Relaxed surfaces of SrSnCd (P-62m)

Miller indices refer to the conventional cell with roughly a = 7.9 Å, c = 4.8 Å. A slab's termination, or an adsorbate's site, needn't be the most stable one. Unless it was free, the lattice is the bulk crystal's, which may come from another functional.

A (11-21) slab (12 Cd, 12 Sn and 12 Sr atoms), relaxed in r2SCAN with the first 18 atoms held:
36
Lattice="9.2745 0 0 -0.7892 9.2408 0 0 0 26.1342" pbc="T T F"
Sn 3.848 0.824 10.767
Sn 0.493 3.904 10.767
Sr 7.06 1.88 10.997
Sr 1.272 7.194 10.997
Cd 7.256 5.364 11.538
Cd 4.727 7.687 11.538
Sr 3.705 4.035 11.84
Cd 1.336 1.455 12.292
Sn 7.696 8.381 12.3
Sn 6.413 3.618 13.834
Sn 3.059 6.698 13.834
Sr 4.627 0.747 14.064
Sr 0.351 4.674 14.064
Cd 8.082 1.239 14.605
Cd 0.547 8.158 14.605
Sr 6.271 6.829 14.907
Sn 1.776 1.934 15.367
Cd 3.902 4.249 15.359
Sn 7.161 1.289 7.521
Sn 0.675 7.245 7.521
Sr 8.005 4.519 7.833
Sr 3.821 8.361 7.833
Cd 7.272 7.919 8.642
Sr 1.11 1.209 8.676
Cd 4.894 2.712 8.663
Cd 2.286 5.107 8.663
Sn 5.21 5.674 9.315
Sn 6.453 0.25 17.133
Sr 7.183 3.529 17.144
Sn -0.301 6.451 17.133
Sr 2.905 7.457 17.144
Cd 4.08 1.887 17.489
Cd 1.533 4.226 17.489
Sr 0.343 0.373 17.968
Cd 6.244 6.8 18.156
Sn 4.249 4.627 18.328

A (11-21) slab (24 Cd, 24 Sn and 24 Sr atoms), relaxed in r2SCAN with the first 26 atoms held:
72
Lattice="9.2745 0 0 1.5785 18.4817 0 0 0 27.6757" pbc="T T F"
Sn 1.283 1.97 12.308
Sn 7.992 8.13 12.308
Sn 2.072 11.211 12.308
Sn 8.781 17.371 12.308
Sr 4.494 0.914 12.539
Sr 8.771 4.84 12.539
Sr 5.284 10.155 12.539
Sr 9.56 14.081 12.539
Cd 2.951 4.348 13.079
Cd 5.48 6.67 13.079
Cd 3.74 13.589 13.079
Cd 6.269 15.911 13.079
Sr 1.929 7.999 13.381
Sr 2.718 17.24 13.381
Cd 8.046 1.338 13.834
Sn 5.92 3.653 13.842
Cd 8.835 10.579 13.834
Sn 6.709 12.894 13.842
Sn 1.283 5.337 15.375
Sn 4.637 8.417 15.375
Sn 2.072 14.578 15.375
Sn 5.426 17.658 15.375
Sr 2.062 2.047 15.606
Sr 7.849 7.361 15.606
Sr 2.851 11.288 15.606
Sr 8.638 16.602 15.606
Sn 1.69 18.311 7.767
Cd 3.569 16.351 8.182
Sn 8.126 4.827 9.099
Sn 5.415 10.777 9.103
Sn 4.603 1.566 9.17
Sn 8.916 13.965 9.172
Sr 1.968 3.646 9.301
Sr 7.105 16.809 9.299
Sr 6.196 7.54 9.367
Sr 2.848 12.918 9.386
Cd 2.074 0.278 10.029
Cd 10.419 16.398 10.041
Sr 7.855 1.577 10.17
Cd 9.781 6.978 10.189
Cd 3.104 9.329 10.193
Sr 8.644 10.754 10.227
Cd 5.474 4.154 10.256
Cd 6.324 13.309 10.433
Sn 3.403 6.354 10.831
Sn 4.28 15.59 10.892
Cd 5.463 1.646 16.203
Cd 8.008 3.964 16.227
Cd 6.223 10.824 16.194
Cd 8.746 13.192 16.156
Sr 5.275 14.416 16.383
Sr 4.574 5.173 16.498
Sn 9.124 10.284 16.721
Cd 2.977 16.94 16.888
Cd 2.166 7.772 16.975
Sn 8.395 0.92 17.09
Sn 3.835 2.593 18.607
Sr 1.227 4.721 18.654
Sn 7.346 5.844 18.719
Sr 5.198 8.427 18.698
Sn 4.513 11.666 18.726
Sr 1.838 13.762 18.709
Sn 7.914 14.793 18.666
Sr 6.21 17.761 18.69
Cd 1.594 0.849 18.883
Cd 9.189 8.084 18.929
Cd 1.95 10.072 19.026
Cd 9.828 16.975 18.963
Sr 6.899 2.746 19.509
Sr 7.769 11.58 19.461
Cd 5.175 14.403 19.662
Sn 3.244 16.613 19.865

A (20-21) slab (24 Cd, 24 Sn and 24 Sr atoms), relaxed in r2SCAN with the first 34 atoms held:
72
Lattice="12.5456 0 0 -4.9598 14.9765 0 0 0 26.5916" pbc="T T F"
Sn 9.482 7.295 11.431
Sn 7.002 14.783 11.431
Sr 1.685 2.324 11.477
Sr -0.795 9.812 11.477
Cd 5.066 0.634 11.904
Sn 7.586 2.512 11.897
Cd 10.729 2.509 11.89
Sr 6.16 6.818 11.897
Cd 2.586 8.122 11.904
Sn 5.106 10 11.897
Cd 8.249 9.997 11.89
Sr 3.68 14.307 11.897
Sr -0.113 5.883 12.317
Sr -2.593 13.371 12.317
Sn 3.209 5.218 12.363
Sn 0.73 12.706 12.363
Cd 8.859 5.022 13.296
Cd 6.379 12.51 13.296
Sn 3.209 1.063 14.228
Sn 0.73 8.551 14.228
Sr 5.478 3.58 14.275
Sr 2.998 11.068 14.275
Sr -0.113 0.586 14.695
Cd 8.859 1.89 14.702
Sn -1.167 3.768 14.695
Cd 1.976 3.765 14.687
Sr -2.593 8.075 14.695
Cd 6.379 9.378 14.702
Sn -3.647 11.257 14.695
Cd -0.504 11.253 14.687
Sr 3.68 7.139 15.115
Sr 1.2 14.627 15.115
Sn 7.002 6.474 15.161
Sn 4.522 13.962 15.161
Cd -1.296 9.401 8.219
Sn 5.729 5.926 8.443
Sn 3.314 13.444 8.447
Sr 10.459 1.018 8.707
Sr 7.958 8.454 8.671
Sr 2.384 5.359 8.883
Sr 0 12.925 8.913
Sn 3.957 1.295 9.204
Cd -1.109 6.741 9.162
Sn 1.436 8.781 9.182
Cd 6.8 0.77 9.329
Cd 4.277 8.228 9.28
Sn -3.132 11.452 9.282
Cd -3.297 14.433 9.327
Sn -0.64 3.912 9.42
Sr 8.61 4.613 9.532
Sr 6.151 12.118 9.544
Cd 5.043 3.803 10.452
Cd 2.627 11.312 10.46
Cd 0.066 6.296 16.134
Cd -2.395 13.815 16.142
Sr 6.811 12.348 17.049
Sr 9.285 4.834 17.058
Sn 7.069 2.305 17.175
Cd 0.507 2.856 17.29
Sn 4.589 9.86 17.303
Cd -1.924 10.315 17.27
Cd 2.938 12.346 17.264
Cd 5.747 4.853 17.421
Sn 2.518 4.963 17.41
Sn -0.004 12.462 17.388
Sr 3.761 1.666 17.708
Sr 1.216 9.167 17.679
Sr 9.973 0.865 17.882
Sr 7.535 8.318 17.917
Sn -1.739 7.594 18.137
Sn 0.726 0.137 18.151
Cd 4.331 7.112 18.373

A (10-11) slab (18 Cd, 18 Sn and 18 Sr atoms), relaxed in r2SCAN with the first 20 atoms held:
54
Lattice="9.2745 0 0 2.5653 14.2787 0 0 0 27.309" pbc="T T F"
Cd 3.005 3.602 11.67
Cd 8.925 10.742 11.67
Sr 6.556 4.932 11.968
Sr 3.202 12.072 11.968
Cd 3.005 0.317 12.667
Cd 8.925 7.456 12.667
Sn 9.768 4.59 12.993
Sn 6.413 11.729 12.993
Sn 5.131 2.411 13.655
Sr 3.202 6.516 13.655
Sn 1.776 9.55 13.655
Sr 9.122 13.656 13.655
Sn 0.493 0.232 14.316
Sn 6.413 7.371 14.316
Cd 8.099 2.711 14.642
Cd 4.745 9.85 14.642
Sr 2.28 2.923 15.341
Sr 8.2 10.062 15.341
Cd 5.57 4.808 15.639
Cd 2.216 11.947 15.639
Sr 4.235 3.624 8.115
Sr 10.075 10.771 8.054
Cd 6.128 9.039 8.244
Sn 7.384 3.422 8.797
Sn 3.901 10.613 8.789
Cd 6.548 6.169 8.922
Cd 3.277 13.492 9.032
Sr 9.956 5.328 9.678
Sr 6.629 12.511 9.732
Sn 2.708 1.263 9.848
Sn 8.545 8.382 9.77
Sn 3.85 6.207 10.144
Sn 9.812 13.295 10.13
Cd 5.679 1.499 10.358
Cd 2.277 8.639 10.481
Sr 9.002 1.764 11.307
Sr 5.595 8.889 11.485
Sr 9.14 6.193 15.834
Sr 5.709 13.293 15.988
Cd 5.403 1.442 16.864
Cd 2.23 8.545 16.932
Sn 3.035 5.78 17.164
Sn 8.949 12.929 17.171
Sn 7.614 3.585 17.544
Sn 4.222 10.702 17.471
Sr 9.057 0.563 17.612
Sr 5.692 7.703 17.592
Cd 7.086 10.932 18.294
Cd 1.305 3.704 18.365
Sn 2.9 1.313 18.516
Sn 8.879 8.584 18.516
Cd 8.636 5.863 19.066
Sr 4.748 3.863 19.233
Sr 10.736 11.08 19.211

A (11-20) slab (9 Cd, 9 Sn and 9 Sr atoms), relaxed in r2SCAN with the first 9 atoms held:
27
Lattice="4.8777 0 0 0 13.6628 0 0 0 26.2618" pbc="T T F"
Cd 2.439 6.831 11.644
Sr 0 3.928 11.95
Sr 0 9.734 11.95
Sr 0 0 13.034
Sn 2.439 2.277 13.626
Sn 0 6.831 13.626
Sn 2.439 11.386 13.626
Cd 2.439 5.115 14.618
Cd 2.439 8.548 14.618
Cd 2.439 0 7.835
Sr 0 2.721 8.003
Sr 0 10.941 8.003
Sr 0 6.831 9.142
Sn 2.439 4.47 9.474
Sn 2.439 9.192 9.474
Sn 0 0 9.788
Cd 2.439 1.711 10.719
Cd 2.439 11.951 10.719
Cd 2.439 0 15.467
Sr 0 2.968 15.89
Sr 0 10.695 15.89
Sr 0 6.831 17.268
Sn 0 0 17.608
Sn 2.439 4.588 17.589
Sn 2.439 9.074 17.589
Cd 2.439 1.743 17.998
Cd 2.439 11.92 17.998

A (21-31) slab (15 Cd, 15 Sn and 15 Sr atoms), relaxed in r2SCAN with the first 17 atoms held:
45
Lattice="9.2745 0 0 1.7761 12.4193 0 0 0 26.4735" pbc="T T F"
Cd 8.046 0.216 11.342
Cd 4.727 9.532 11.354
Sn 9.768 5.677 11.541
Cd 7.256 7.282 11.927
Sn 7.696 10.394 11.921
Sn 3.848 2.692 12.302
Sr 7.06 3.772 12.264
Sr 3.705 6.069 12.549
Sr 3.838 12.386 13.234
Cd 5.517 0.578 13.636
Cd 1.336 3.681 13.624
Sn 3.059 9.141 13.823
Sn 8.485 1.439 14.203
Cd 9.822 10.747 14.209
Sr 9.625 7.237 14.546
Sn 6.413 6.156 14.584
Sr 6.271 9.533 14.831
Sn 9.924 8.141 7.565
Sr 3.83 9.234 7.796
Sr 9.665 11.506 8.047
Sr 8.012 5.517 8.539
Cd 7.43 9.013 9.009
Sn 7.161 2.222 9.073
Cd 2.245 6.322 9.209
Sn 5.208 6.948 9.688
Cd 4.873 3.934 9.77
Sn 3.134 11.677 9.913
Sr 4.53 0.293 9.977
Sr 1.107 2.607 10.226
Sr 1.287 8.997 10.988
Sr 4.669 3.417 15.568
Cd 3.983 7.217 15.842
Cd 8.062 4.002 16.031
Sn 3.845 0.198 16.215
Cd 1.535 2.012 16.183
Sn 1.737 4.93 16.611
Sr 2.924 10.717 16.853
Sn 8.994 9.728 17.028
Sr 6.963 0.622 17.228
Cd 1.671 7.706 17.826
Sr 7.416 6.8 17.924
Cd 6.259 10.279 17.966
Cd 4.364 5.344 18.299
Sn 6.599 3.589 18.537
Sn 4.351 8.22 18.67
